Relaxed structures: Pnnm PtO2(010) on P63/mmc MoTe2(0001)

4 cells of PtO2(010) on 5 of MoTe2(0001), with [001] along [1-100]; the film is strained by −1.5% and −2.6% in the plane and +2.6% along its normal. The learned potential PET-MAD placed the film on the substrate, for up to three pairs of terminations. DFT then relaxed up to 6 Å on each side of the interface, with the rest of the substrate held and the rest of the film rigid, and the same atoms of each slab alone.

The interface (20 Mo, 80 O, 40 Pt and 40 Te atoms), relaxed in r2SCAN+rVV10:
180
Lattice="0 6.1415 0 -8.8645 -3.0708 0 0 0 64" pbc="T T F"
Te -7.097 -2.047 6.883
Te -5.324 1.024 6.883
Te -1.778 1.024 6.883
Te -3.551 4.094 6.883
Te -0.005 4.094 6.883
Mo -5.326 -1.023 8.673
Mo -7.099 2.048 8.673
Mo -3.553 2.048 8.673
Mo -0.007 2.048 8.673
Mo -1.78 5.119 8.673
Te -7.098 -2.047 10.466
Te -5.325 1.024 10.466
Te -1.779 1.024 10.466
Te -3.552 4.094 10.466
Te -0.006 4.094 10.466
Te -5.319 -1.024 13.944
Te -7.092 2.047 13.944
Te -3.546 2.047 13.944
Te 0 2.047 13.944
Te -1.773 5.118 13.944
Mo -7.092 -2.047 15.74
Mo -5.319 1.024 15.74
Mo -1.773 1.024 15.74
Mo -3.546 4.094 15.74
Mo 0 4.094 15.74
Te -5.319 -1.024 17.535
Te -7.092 2.047 17.535
Te -3.546 2.047 17.535
Te 0 2.047 17.535
Te -1.773 5.118 17.535
Te -7.092 -2.047 21.064
Te -5.319 1.024 21.064
Te -1.773 1.024 21.064
Te -3.546 4.094 21.064
Te 0 4.094 21.064
Mo -5.319 -1.024 22.859
Mo -7.092 2.047 22.859
Mo -3.546 2.047 22.859
Mo 0 2.047 22.859
Mo -1.773 5.118 22.859
Te -7.092 -2.047 24.655
Te -5.319 1.024 24.655
Te -1.773 1.024 24.655
Te -3.546 4.094 24.655
Te 0 4.094 24.655
Te -8.856 -1.042 28.027
Te -5.312 -1.035 28.042
Te -7.084 2.033 28.034
Te -3.537 2.024 28.023
Te -1.765 5.11 28.047
Mo -7.094 -2.064 29.815
Mo -8.851 0.992 29.811
Mo -5.306 1.025 29.819
Mo -1.765 1.035 29.823
Mo -3.543 4.051 29.806
Te -8.845 -1.039 31.64
Te -5.299 -1.037 31.596
Te -7.098 2.03 31.619
Te -3.544 2.028 31.65
Te -1.771 5.102 31.582
O -5.848 0.477 34.149
O -1.409 0.474 34.149
O -5.846 3.537 34.146
O -1.421 3.535 34.143
Pt -6.172 -1.064 35.319
Pt -6.177 2.007 35.326
Pt -1.738 2.003 35.323
Pt -1.744 5.074 35.321
O -4.452 -1.065 36.42
O -4.454 2.005 36.42
O -0.023 2.006 36.423
O -0.016 5.077 36.419
O -6.667 0.467 36.504
O -2.233 0.465 36.505
O -6.667 3.547 36.504
O -2.236 3.542 36.501
Pt -8.314 -2.6 37.606
Pt -8.314 0.47 37.606
Pt -3.882 0.469 37.605
Pt -3.882 3.541 37.604
O -7.724 -1.065 38.738
O -3.292 -1.066 38.737
O -7.722 2.006 38.736
O -3.289 2.005 38.735
O -5.496 0.47 38.811
O -1.064 0.469 38.812
O -5.495 3.541 38.812
O -1.065 3.542 38.81
Pt -6.12 -1.065 39.92
Pt -6.119 2.006 39.92
Pt -1.687 2.005 39.919
Pt -1.688 5.076 39.92
O -6.731 0.469 41.035
O -2.299 0.47 41.035
O -6.731 3.54 41.035
O -2.299 3.54 41.035
O -4.515 -1.064 41.103
O -4.515 2.006 41.103
O -0.083 2.006 41.103
O -0.083 5.077 41.103
Pt -8.333 -2.605 42.229
Pt -8.333 0.465 42.229
Pt -3.9 0.466 42.229
Pt -3.9 3.536 42.229
O -7.715 -1.076 43.356
O -3.282 -1.076 43.356
O -5.499 0.459 43.425
O -1.066 0.459 43.425
O -7.715 1.995 43.356
O -3.282 1.995 43.356
O -5.499 3.53 43.425
O -1.066 3.53 43.425
Pt -6.115 -1.071 44.552
Pt -6.115 2 44.552
Pt -1.683 2 44.552
Pt -1.683 5.07 44.552
O -4.515 -1.064 45.748
O -6.731 0.469 45.679
O -2.299 0.47 45.679
O -4.515 2.006 45.748
O -0.083 2.006 45.748
O -6.731 3.54 45.679
O -2.299 3.54 45.679
O -0.083 5.077 45.748
Pt -8.333 -2.605 46.874
Pt -8.333 0.465 46.874
Pt -3.9 0.466 46.874
Pt -3.9 3.536 46.874
O -7.715 -1.076 48
O -3.282 -1.076 48
O -7.715 1.995 48
O -3.282 1.995 48
O -5.499 0.459 48.07
O -1.066 0.459 48.07
O -5.499 3.53 48.07
O -1.066 3.53 48.07
Pt -6.115 -1.071 49.197
Pt -6.115 2 49.197
Pt -1.683 2 49.197
Pt -1.683 5.07 49.197
O -6.731 0.469 50.324
O -2.299 0.47 50.324
O -6.731 3.54 50.324
O -2.299 3.54 50.324
O -4.515 -1.064 50.392
O -4.515 2.006 50.392
O -0.083 2.006 50.392
O -0.083 5.077 50.392
Pt -8.333 -2.605 51.519
Pt -8.333 0.465 51.519
Pt -3.9 0.466 51.519
Pt -3.9 3.536 51.519
O -7.716 -1.07 52.642
O -3.283 -1.07 52.642
O -7.716 2.001 52.642
O -3.283 2.001 52.642
O -5.514 0.466 52.684
O -1.082 0.466 52.684
O -5.514 3.537 52.684
O -1.082 3.537 52.684
Pt -6.11 -1.068 53.825
Pt -6.11 2.003 53.825
Pt -1.677 2.003 53.825
Pt -1.677 5.074 53.825
O -4.476 -1.065 54.927
O -4.476 2.006 54.927
O -0.043 2.006 54.927
O -0.043 5.076 54.927
O -6.665 0.466 55.048
O -2.233 0.466 55.048
O -6.665 3.536 55.048
O -2.233 3.536 55.048
Pt -8.389 -2.599 56.087
Pt -8.389 0.472 56.087
Pt -3.957 0.472 56.087
Pt -3.957 3.543 56.087
O -8.02 -1.065 57.232
O -3.587 -1.065 57.232
O -8.02 2.006 57.232
O -3.587 2.006 57.232

The strained slab of Pnnm PtO2(010) alone (80 O and 40 Pt atoms), relaxed in r2SCAN+rVV10:
120
Lattice="0 6.1415 0 -8.8645 -3.0708 0 0 0 38.4" pbc="T T F"
O -5.869 0.455 7.637
O -1.437 0.455 7.637
O -5.868 3.526 7.633
O -1.436 3.526 7.632
Pt -6.193 -1.081 8.786
Pt -6.193 1.993 8.786
Pt -1.76 1.993 8.785
Pt -1.76 5.06 8.785
O -4.487 -1.081 9.914
O -4.487 1.99 9.914
O -0.055 1.99 9.914
O -0.056 5.061 9.914
O -6.709 0.456 9.951
O -2.277 0.456 9.95
O -6.71 3.527 9.954
O -2.278 3.526 9.954
Pt -8.338 -2.616 11.087
Pt -8.336 0.454 11.086
Pt -3.904 0.454 11.086
Pt -3.905 3.525 11.087
O -7.739 -1.081 12.214
O -3.307 -1.081 12.214
O -7.739 1.99 12.214
O -3.307 1.989 12.214
O -5.517 0.454 12.288
O -1.085 0.454 12.289
O -5.518 3.525 12.289
O -1.084 3.525 12.289
Pt -6.138 -1.081 13.4
Pt -6.138 1.99 13.4
Pt -1.706 1.99 13.4
Pt -1.706 5.06 13.4
O -6.747 0.454 14.518
O -2.315 0.454 14.518
O -6.747 3.525 14.518
O -2.315 3.525 14.518
O -4.531 -1.079 14.587
O -4.531 1.991 14.587
O -0.098 1.991 14.587
O -0.098 5.062 14.587
Pt -8.348 -2.62 15.713
Pt -8.348 0.45 15.713
Pt -3.916 0.45 15.713
Pt -3.916 3.521 15.713
O -7.73 -1.091 16.84
O -3.298 -1.091 16.84
O -7.73 1.98 16.84
O -3.298 1.98 16.84
O -5.514 0.444 16.909
O -1.082 0.444 16.909
O -5.514 3.514 16.909
O -1.082 3.514 16.909
Pt -6.131 -1.087 18.036
Pt -6.131 1.984 18.036
Pt -1.699 1.984 18.036
Pt -1.699 5.055 18.036
O -4.531 -1.079 19.231
O -6.747 0.454 19.163
O -2.315 0.454 19.163
O -4.531 1.991 19.231
O -0.098 1.991 19.231
O -6.747 3.525 19.163
O -2.315 3.525 19.163
O -0.098 5.062 19.231
Pt -8.348 -2.62 20.358
Pt -8.348 0.45 20.358
Pt -3.916 0.45 20.358
Pt -3.916 3.521 20.358
O -7.73 -1.091 21.484
O -3.298 -1.091 21.484
O -7.73 1.98 21.484
O -3.298 1.98 21.484
O -5.514 0.444 21.553
O -1.082 0.444 21.553
O -5.514 3.514 21.553
O -1.082 3.514 21.553
Pt -6.131 -1.087 22.681
Pt -6.131 1.984 22.681
Pt -1.699 1.984 22.681
Pt -1.699 5.055 22.681
O -6.747 0.454 23.808
O -2.315 0.454 23.808
O -6.747 3.525 23.808
O -2.315 3.525 23.808
O -4.531 -1.079 23.876
O -4.531 1.991 23.876
O -0.098 1.991 23.876
O -0.098 5.062 23.876
Pt -8.348 -2.62 25.003
Pt -8.348 0.45 25.003
Pt -3.916 0.45 25.003
Pt -3.916 3.521 25.003
O -7.731 -1.085 26.126
O -3.299 -1.085 26.126
O -7.731 1.986 26.126
O -3.299 1.986 26.126
O -5.53 0.451 26.168
O -1.098 0.451 26.168
O -5.53 3.522 26.168
O -1.098 3.522 26.168
Pt -6.125 -1.083 27.309
Pt -6.125 1.987 27.309
Pt -1.693 1.988 27.309
Pt -1.693 5.058 27.309
O -4.491 -1.081 28.411
O -4.491 1.99 28.411
O -0.059 1.99 28.411
O -0.059 5.061 28.411
O -6.681 0.45 28.532
O -2.249 0.45 28.532
O -6.681 3.521 28.532
O -2.249 3.521 28.532
Pt -8.405 -2.614 29.571
Pt -8.405 0.457 29.571
Pt -3.973 0.457 29.571
Pt -3.973 3.528 29.571
O -8.035 -1.08 30.716
O -3.603 -1.08 30.716
O -8.035 1.991 30.716
O -3.603 1.991 30.716
